Relaxed point defects in Na2CaAl2SiP2O12 (Ibca)

Each is one defect in a periodic cell, named by the atoms that it adds and removes. Nearby atoms may have rearranged, and its site needn't be the most stable one. Unless it was free, the lattice is the bulk crystal's, which may come from another functional.

One interstitial Na atom (Al8Ca4Na9O48P8Si4, net moment 0.7 μB), relaxed in r2SCAN with the lattice free:
81
Lattice="5.8908 5.8505 -5.9177 5.8895 -5.8434 5.9234 5.8837 -5.8379 -5.9123" pbc="T T T"
O 9.309 -1.196 -9.301
Si 10.337 0.015 -8.866
O 9.333 1.225 -8.394
O 11.367 -0.531 -7.678
Ca 11.797 -2.907 -7.413
O 14.188 -3.378 -7.036
O 9.343 -2.467 -7.03
O 8.295 3.411 -7.047
O 15.87 -5.251 -6.425
O 6.415 -4.006 -6.43
O 7.709 -0.545 -6.409
Na 8.798 -4.416 -5.91
P 14.73 -4.337 -5.933
P 8.831 -1.487 -5.921
Al 11.775 -0.006 -5.925
Na 8.838 1.426 -5.856
O 13.605 -5.288 -5.471
O 11.258 -4.015 -5.427
O 12.292 -1.828 -5.411
O 9.968 -0.576 -5.431
O 6.379 1.828 -5.419
O 8.297 -2.445 -4.809
Na 13.39 -7.152 -4.461
P 5.878 2.933 -4.452
Ca 5.882 -2.913 -4.438
P 11.776 -2.926 -4.449
O 11.358 -6.328 -4.17
O 5.458 -5.321 -4.163
O 6.295 -0.523 -4.17
O 9.296 -4.647 -3.474
O 12.882 -3.441 -3.494
O 10.667 -2.423 -3.495
O 4.784 2.415 -3.484
O 6.984 3.453 -3.507
O 8.307 1.217 -3.439
Na 7.396 -5.84 -2.966
Si 10.304 -5.838 -2.966
Al 2.961 -2.914 -2.965
Al 8.827 -2.932 -3.001
Na 4.37 -0.013 -2.992
Si 7.322 0.003 -2.971
Na 10.262 0.025 -3.031
Al 8.826 2.923 -2.971
Al 2.988 2.863 -2.915
Na 13.294 -5.665 -2.642
O 12.869 -8.265 -2.469
O 9.306 -7.045 -2.481
O 7.005 -3.405 -2.455
O 8.356 -1.194 -2.506
O 2.476 1.176 -2.476
O 10.642 -9.275 -2.371
O 4.785 -2.395 -2.443
O 12.19 -0.516 -1.77
O 6.275 0.513 -1.773
O 11.32 -5.313 -1.746
P 11.778 -8.751 -1.471
P 5.892 -2.918 -1.495
Ca 11.783 -2.905 -1.497
O 9.362 -3.427 -1.149
O 5.379 -4.051 -0.578
O 11.284 -7.643 -0.502
O 7.704 -5.283 -0.505
O 6.367 -1.824 -0.491
O 4.032 -0.526 -0.526
Na 9.026 -1.397 -0.361
Al 5.778 0.028 -0.059
Al 11.781 -11.66 -0.006
Na 8.826 -7.252 -0.003
Al 11.746 -5.835 0.019
P 8.834 -4.362 -0.011
P 2.905 -1.458 -0.022
O 9.951 -5.292 0.506
O 11.248 -1.812 0.504
O 1.781 -0.525 0.466
O 9.351 -9.238 1.11
O 8.343 -3.37 1.097
O 3.419 -2.398 1.101
Ca 5.664 -3.138 1.482
O 6.349 -5.366 1.742
O 8.366 -7.064 2.473
Si 7.356 -5.867 2.957
